Relaxed crystal structures

Ca2PdGe3 (P6/mmm), relaxed in r2SCAN:
{"group": "P6/mmm", "cell": {"a": 8.489, "c": 4.2}, "sites": [["Ca", "1a", 0, 0, 0], ["Ca", "3f", 0.5, 0, 0], ["Pd", "2d", "1/3", "2/3", 0.5], ["Ge", "6m", 0.1665, 0.333, 0.5]]}

HfTaGe (Pnma), relaxed in r2SCAN:
{"group": "Pnma", "cell": {"a": 7.002, "b": 3.635, "c": 8.525}, "sites": [["Hf", "4c", 0.0463, 0.25, 0.1649], ["Ta", "4c", 0.1316, 0.25, 0.5583], ["Ge", "4c", 0.2509, 0.25, 0.857]]}

HfTaGe (I4/mmm), relaxed in r2SCAN:
{"group": "I4/mmm", "cell": {"a": 3.856, "c": 14.705}, "sites": [["Ta", "4c", 0, 0.5, 0], ["Hf", "4e", 0, 0, 0.3239], ["Ge", "4e", 0, 0, 0.1358]]}
